Relaxed surfaces of Ca5Rh14B10 (Fmmm)

Miller indices refer to the conventional cell with roughly a = 5.4 Å, b = 9.5 Å, c = 27.9 Å. A slab's termination, or an adsorbate's site, needn't be the most stable one. Unless it was free, the lattice is the bulk crystal's, which may come from another functional.

A (115) slab (40 B, 20 Ca and 56 Rh atoms), relaxed in r2SCAN:
116
Lattice="11.1438 0 0 1.278 18.6973 0 0 0 22.3813" pbc="T T F"
Ca 1.322 18.175 7.5
Ca 2.653 7.501 7.689
Ca 8.174 7.493 7.699
B 1.331 14.464 8.175
B 6.893 14.487 8.2
B 2.749 3.383 8.268
B 8.352 3.379 8.253
Rh 2.742 1.331 8.518
Rh 8.484 1.341 8.513
Rh 5.474 8.64 8.484
Rh 11.021 8.64 8.455
Rh 1.32 12.46 8.52
Rh 6.883 12.467 8.522
Rh 8.294 16.047 8.548
Rh 5.51 16.057 8.545
Rh 4.156 4.909 8.579
Rh 9.721 4.928 8.583
B 5.565 6.589 8.607
B 11.128 6.6 8.606
Rh 2.739 16.008 8.557
Rh 11.061 15.999 8.556
Rh 1.355 5.002 8.708
Rh 6.916 4.955 8.665
B 4.102 17.688 8.717
B 9.699 17.675 8.721
B 1.287 10.073 8.786
B 6.872 10.088 8.826
Ca 4.117 13.117 9.022
Ca 9.658 13.118 9.014
Ca 5.608 1.989 9.103
Ca 11.186 2.238 9.428
B 9.607 9.135 9.84
B 4.062 9.114 9.862
B 1.327 16.637 9.922
B 6.903 16.67 9.901
B 2.79 5.503 10.034
B 8.315 5.518 10.009
Rh 2.708 10.686 10.131
Rh 4.159 7.051 10.249
Rh 9.687 7.071 10.23
Rh 8.276 10.728 10.175
Rh 11.059 10.772 10.229
Rh 2.709 18.302 10.237
Rh 5.484 18.316 10.225
Rh 8.32 18.306 10.202
Rh 5.493 10.787 10.266
Rh 1.324 14.492 10.345
Rh 6.887 14.484 10.347
Rh 11.089 18.321 10.251
Rh 2.853 3.339 10.389
Rh 8.42 3.349 10.383
B 2.836 1.214 10.539
B 8.431 1.224 10.537
B 1.306 12.366 10.55
B 6.87 12.383 10.571
Ca 1.362 7.919 10.886
Ca 6.926 8.036 10.999
Ca 4.146 15.621 11.191
Ca 9.646 15.616 11.19
Ca 5.588 4.503 11.382
Ca 11.152 4.621 11.496
B 0.064 0.173 11.831
B 5.644 0.157 11.81
B 4.083 11.316 11.844
B 9.678 11.326 11.843
Rh 4.094 9.191 11.998
Rh 9.661 9.2 11.992
Rh 1.324 16.745 12.037
Rh 6.905 16.753 12.034
Rh 7.02 1.753 12.115
Rh 8.355 5.489 12.132
Rh 2.703 12.916 12.13
Rh 11.082 12.934 12.144
Rh 1.454 1.767 12.152
Rh 4.237 1.812 12.206
Rh 2.827 5.469 12.151
Rh 5.472 12.931 12.179
Rh 8.308 12.921 12.156
Rh 9.806 1.854 12.25
B 9.724 7.037 12.347
B 4.199 7.022 12.372
B 2.907 3.405 12.541
B 8.452 3.425 12.519
B 1.321 14.6 12.459
B 6.889 14.567 12.481
Ca 1.327 10.301 12.954
Ca 6.905 10.551 13.279
Ca 4.133 18.119 13.368
Ca 9.675 18.12 13.359
B 5.642 2.451 13.556
B 11.226 2.467 13.596
Rh 11.159 7.538 13.673
Rh 5.597 7.585 13.716
B 9.69 13.549 13.664
B 4.093 13.562 13.66
B 1.386 5.939 13.775
B 6.949 5.951 13.774
Rh 2.793 7.611 13.798
Rh 8.358 7.63 13.802
Rh 2.731 15.238 13.825
Rh 5.498 15.19 13.833
Rh 8.282 15.18 13.836
Rh 11.053 15.229 13.824
Rh 0.05 0.08 13.861
Rh 5.631 0.073 13.859
Rh 1.493 3.899 13.927
Rh 7.04 3.899 13.897
Rh 4.03 11.199 13.868
Rh 9.772 11.208 13.864
B 4.162 9.16 14.128
B 9.765 9.157 14.113
B 1.317 16.773 14.206
B 6.899 16.75 14.181
Ca 4.34 5.046 14.682
Ca 9.861 5.039 14.692
Ca 1.325 13.062 14.881

A (115) slab with CO added as an adsorbate (40 B, 1 C, 20 Ca, 1 O and 56 Rh atoms), relaxed in r2SCAN with the first 61 atoms held:
118
Lattice="11.1438 0 0 1.278 18.6973 0 0 0 22.3813" pbc="T T F"
Ca 1.322 18.175 6.25
Ca 2.653 7.501 6.439
Ca 8.174 7.493 6.449
B 1.331 14.464 6.925
B 2.749 3.383 7.018
B 8.352 3.379 7.003
B 6.893 14.487 6.95
Rh 5.474 8.64 7.234
Rh 11.021 8.64 7.205
Rh 2.742 1.331 7.268
Rh 8.484 1.341 7.263
Rh 4.156 4.909 7.329
Rh 9.721 4.928 7.333
Rh 1.32 12.46 7.27
Rh 6.883 12.467 7.272
Rh 2.739 16.008 7.307
Rh 8.294 16.047 7.298
Rh 11.061 15.999 7.306
Rh 5.51 16.057 7.295
Rh 6.916 4.955 7.415
B 5.565 6.589 7.357
B 11.128 6.6 7.356
Rh 1.355 5.002 7.458
B 1.287 10.073 7.536
B 4.102 17.688 7.467
B 9.699 17.675 7.471
B 6.872 10.088 7.576
Ca 4.117 13.117 7.772
Ca 9.658 13.118 7.764
Ca 5.608 1.989 7.853
Ca 11.186 2.238 8.178
B 4.062 9.114 8.612
B 9.607 9.135 8.59
B 1.327 16.637 8.672
B 6.903 16.67 8.651
B 2.79 5.503 8.784
B 8.315 5.518 8.759
Rh 2.708 10.686 8.881
Rh 8.276 10.728 8.925
Rh 4.159 7.051 8.999
Rh 9.687 7.071 8.98
Rh 5.493 10.787 9.016
Rh 11.059 10.772 8.979
Rh 2.709 18.302 8.987
Rh 5.484 18.316 8.975
Rh 8.32 18.306 8.952
Rh 11.089 18.321 9.001
Rh 2.853 3.339 9.139
Rh 8.42 3.349 9.133
Rh 1.324 14.492 9.095
Rh 6.887 14.484 9.097
B 2.836 1.214 9.289
B 8.431 1.224 9.287
B 1.306 12.366 9.3
B 6.87 12.383 9.321
Ca 1.362 7.919 9.636
Ca 6.926 8.036 9.749
Ca 4.146 15.621 9.941
Ca 9.646 15.616 9.94
Ca 5.588 4.503 10.132
Ca 11.152 4.621 10.246
B 0.064 0.173 10.579
B 5.646 0.156 10.557
B 4.085 11.314 10.598
B 9.668 11.317 10.589
Rh 4.096 9.19 10.748
Rh 9.659 9.236 10.774
Rh 1.337 16.751 10.781
Rh 6.89 16.757 10.781
Rh 1.458 1.763 10.901
Rh 7.021 1.754 10.863
Rh 2.829 5.464 10.902
Rh 8.35 5.473 10.875
Rh 2.695 12.908 10.9
Rh 5.478 12.923 10.935
Rh 8.321 12.899 10.917
Rh 11.064 12.899 10.9
Rh 4.238 1.807 10.955
Rh 9.809 1.855 11
B 4.199 7.02 11.119
B 9.713 7.03 11.084
B 1.324 14.585 11.208
B 6.881 14.56 11.235
B 2.916 3.401 11.289
B 8.455 3.418 11.272
Ca 1.35 10.298 11.736
Ca 6.919 10.546 12.079
Ca 4.134 18.116 12.127
Ca 9.677 18.127 12.099
B 5.639 2.448 12.305
B 11.232 2.461 12.345
B 9.683 13.651 12.337
Rh 11.163 7.484 12.395
B 4.091 13.553 12.412
B 1.403 5.917 12.544
B 6.945 5.939 12.521
Rh 2.8 7.601 12.549
Rh 5.599 7.578 12.461
Rh 11.062 15.254 12.549
Rh 0.053 0.086 12.613
Rh 5.632 0.08 12.608
Rh 7.037 3.891 12.649
Rh 8.366 7.585 12.55
Rh 4.044 11.189 12.622
Rh 2.732 15.238 12.565
Rh 5.491 15.186 12.584
Rh 8.268 15.216 12.575
Rh 1.508 3.882 12.683
Rh 9.844 11.145 12.786
B 9.782 9.1 12.861
B 4.164 9.153 12.879
B 6.859 16.765 12.93
B 1.351 16.784 12.952
Ca 9.867 5.004 13.448
Ca 4.341 5.051 13.442
Ca 1.311 13.107 13.729
C 10.305 11.641 14.502
O 10.87 12.059 15.448

A (115) slab (40 B, 20 Ca and 56 Rh atoms), relaxed in HSE06+D4 with the first 61 atoms held:
116
Lattice="11.1438 0 0 1.278 18.6973 0 0 0 22.3813" pbc="T T F"
Ca 1.322 18.175 6.25
Ca 2.653 7.501 6.439
Ca 8.174 7.493 6.449
B 1.331 14.464 6.925
B 2.749 3.383 7.018
B 8.352 3.379 7.003
B 6.893 14.487 6.95
Rh 5.474 8.64 7.234
Rh 11.021 8.64 7.205
Rh 2.742 1.331 7.268
Rh 8.484 1.341 7.263
Rh 4.156 4.909 7.329
Rh 9.721 4.928 7.333
Rh 1.32 12.46 7.27
Rh 6.883 12.467 7.272
Rh 2.739 16.008 7.307
Rh 8.294 16.047 7.298
Rh 11.061 15.999 7.306
Rh 5.51 16.057 7.295
Rh 6.916 4.955 7.415
B 5.565 6.589 7.357
B 11.128 6.6 7.356
Rh 1.355 5.002 7.458
B 1.287 10.073 7.536
B 4.102 17.688 7.467
B 9.699 17.675 7.471
B 6.872 10.088 7.576
Ca 4.117 13.117 7.772
Ca 9.658 13.118 7.764
Ca 5.608 1.989 7.853
Ca 11.186 2.238 8.178
B 4.062 9.114 8.612
B 9.607 9.135 8.59
B 1.327 16.637 8.672
B 6.903 16.67 8.651
B 2.79 5.503 8.784
B 8.315 5.518 8.759
Rh 2.708 10.686 8.881
Rh 8.276 10.728 8.925
Rh 4.159 7.051 8.999
Rh 9.687 7.071 8.98
Rh 5.493 10.787 9.016
Rh 11.059 10.772 8.979
Rh 2.709 18.302 8.987
Rh 5.484 18.316 8.975
Rh 8.32 18.306 8.952
Rh 11.089 18.321 9.001
Rh 2.853 3.339 9.139
Rh 8.42 3.349 9.133
Rh 1.324 14.492 9.095
Rh 6.887 14.484 9.097
B 2.836 1.214 9.289
B 8.431 1.224 9.287
B 1.306 12.366 9.3
B 6.87 12.383 9.321
Ca 1.362 7.919 9.636
Ca 6.926 8.036 9.749
Ca 4.146 15.621 9.941
Ca 9.646 15.616 9.94
Ca 5.588 4.503 10.132
Ca 11.152 4.621 10.246
B 5.638 0.153 10.53
B 0.062 0.166 10.552
B 4.083 11.315 10.564
B 9.68 11.326 10.56
Rh 4.087 9.188 10.712
Rh 9.652 9.199 10.708
Rh 6.909 16.756 10.746
Rh 7.013 1.752 10.83
Rh 8.358 5.48 10.848
Rh 2.702 12.901 10.848
Rh 1.322 16.744 10.752
Rh 1.448 1.762 10.865
Rh 4.24 1.797 10.897
Rh 9.807 1.832 10.938
Rh 2.826 5.461 10.869
Rh 5.465 12.921 10.886
Rh 8.308 12.912 10.86
Rh 11.079 12.92 10.86
B 4.166 7.034 11.086
B 9.694 7.05 11.059
B 8.44 3.401 11.233
B 1.315 14.592 11.164
B 6.889 14.554 11.194
B 2.896 3.384 11.253
Ca 1.313 10.287 11.652
Ca 6.893 10.558 11.954
Ca 4.133 18.134 12.033
Ca 9.675 18.134 12.027
B 5.623 2.46 12.217
B 11.21 2.473 12.254
B 4.097 13.607 12.281
B 9.682 13.564 12.299
B 1.394 5.94 12.429
B 6.954 5.953 12.42
Rh 11.137 7.514 12.364
Rh 5.571 7.559 12.411
Rh 2.78 7.597 12.497
Rh 8.345 7.615 12.496
Rh 2.711 15.216 12.514
Rh 5.502 15.188 12.513
Rh 8.272 15.167 12.524
Rh 11.056 15.205 12.511
Rh 0.05 0.064 12.567
Rh 5.631 0.057 12.563
Rh 1.463 3.901 12.605
Rh 7.009 3.905 12.574
Rh 4.022 11.164 12.57
Rh 9.754 11.183 12.562
B 4.139 9.146 12.794
B 9.774 9.139 12.776
B 6.911 16.743 12.841
B 1.302 16.766 12.861
Ca 4.313 5.029 13.366
Ca 9.834 5.024 13.379
Ca 1.32 13.026 13.538

A (115) slab with CO added as an adsorbate (40 B, 1 C, 20 Ca, 1 O and 56 Rh atoms), relaxed in HSE06+D4 with the first 61 atoms held:
118
Lattice="11.1438 0 0 1.278 18.6973 0 0 0 22.3813" pbc="T T F"
Ca 1.322 18.175 6.25
Ca 2.653 7.501 6.439
Ca 8.174 7.493 6.449
B 1.331 14.464 6.925
B 2.749 3.383 7.018
B 8.352 3.379 7.003
B 6.893 14.487 6.95
Rh 5.474 8.64 7.234
Rh 11.021 8.64 7.205
Rh 2.742 1.331 7.268
Rh 8.484 1.341 7.263
Rh 4.156 4.909 7.329
Rh 9.721 4.928 7.333
Rh 1.32 12.46 7.27
Rh 6.883 12.467 7.272
Rh 2.739 16.008 7.307
Rh 8.294 16.047 7.298
Rh 11.061 15.999 7.306
Rh 5.51 16.057 7.295
Rh 6.916 4.955 7.415
B 5.565 6.589 7.357
B 11.128 6.6 7.356
Rh 1.355 5.002 7.458
B 1.287 10.073 7.536
B 4.102 17.688 7.467
B 9.699 17.675 7.471
B 6.872 10.088 7.576
Ca 4.117 13.117 7.772
Ca 9.658 13.118 7.764
Ca 5.608 1.989 7.853
Ca 11.186 2.238 8.178
B 4.062 9.114 8.612
B 9.607 9.135 8.59
B 1.327 16.637 8.672
B 6.903 16.67 8.651
B 2.79 5.503 8.784
B 8.315 5.518 8.759
Rh 2.708 10.686 8.881
Rh 8.276 10.728 8.925
Rh 4.159 7.051 8.999
Rh 9.687 7.071 8.98
Rh 5.493 10.787 9.016
Rh 11.059 10.772 8.979
Rh 2.709 18.302 8.987
Rh 5.484 18.316 8.975
Rh 8.32 18.306 8.952
Rh 11.089 18.321 9.001
Rh 2.853 3.339 9.139
Rh 8.42 3.349 9.133
Rh 1.324 14.492 9.095
Rh 6.887 14.484 9.097
B 2.836 1.214 9.289
B 8.431 1.224 9.287
B 1.306 12.366 9.3
B 6.87 12.383 9.321
Ca 1.362 7.919 9.636
Ca 6.926 8.036 9.749
Ca 4.146 15.621 9.941
Ca 9.646 15.616 9.94
Ca 5.588 4.503 10.132
Ca 11.152 4.621 10.246
B 5.64 0.152 10.528
B 0.062 0.163 10.551
B 4.085 11.312 10.57
B 9.664 11.311 10.552
Rh 4.091 9.189 10.716
Rh 9.659 9.227 10.737
Rh 1.335 16.749 10.746
Rh 6.895 16.759 10.743
Rh 7.014 1.752 10.831
Rh 8.352 5.466 10.843
Rh 1.45 1.761 10.867
Rh 4.241 1.791 10.89
Rh 9.809 1.829 10.933
Rh 2.83 5.454 10.867
Rh 2.694 12.892 10.864
Rh 5.469 12.916 10.888
Rh 8.322 12.894 10.868
Rh 11.058 12.888 10.859
B 4.169 7.032 11.083
B 9.676 7.048 11.05
B 8.444 3.393 11.235
B 6.883 14.546 11.198
B 1.314 14.573 11.162
B 2.904 3.378 11.254
Ca 1.337 10.283 11.683
Ca 6.914 10.552 11.99
Ca 4.13 18.131 12.04
Ca 9.675 18.137 12.025
B 5.62 2.458 12.215
B 9.675 13.651 12.243
B 11.21 2.474 12.252
Rh 11.131 7.448 12.347
B 4.095 13.597 12.283
B 1.42 5.926 12.442
B 6.954 5.948 12.423
Rh 5.567 7.544 12.413
Rh 2.788 7.584 12.497
Rh 8.354 7.572 12.504
Rh 2.71 15.216 12.503
Rh 5.491 15.185 12.512
Rh 8.262 15.197 12.513
Rh 11.06 15.228 12.486
Rh 0.051 0.068 12.57
Rh 5.627 0.064 12.563
Rh 1.473 3.893 12.608
Rh 7.006 3.899 12.576
Rh 4.043 11.158 12.576
Rh 9.835 11.125 12.72
B 4.144 9.144 12.794
B 9.777 9.092 12.779
B 6.878 16.756 12.84
B 1.334 16.779 12.857
Ca 4.315 5.019 13.373
Ca 9.829 4.967 13.386
Ca 1.297 13.069 13.617
C 10.281 11.625 14.429
O 10.819 12.043 15.38
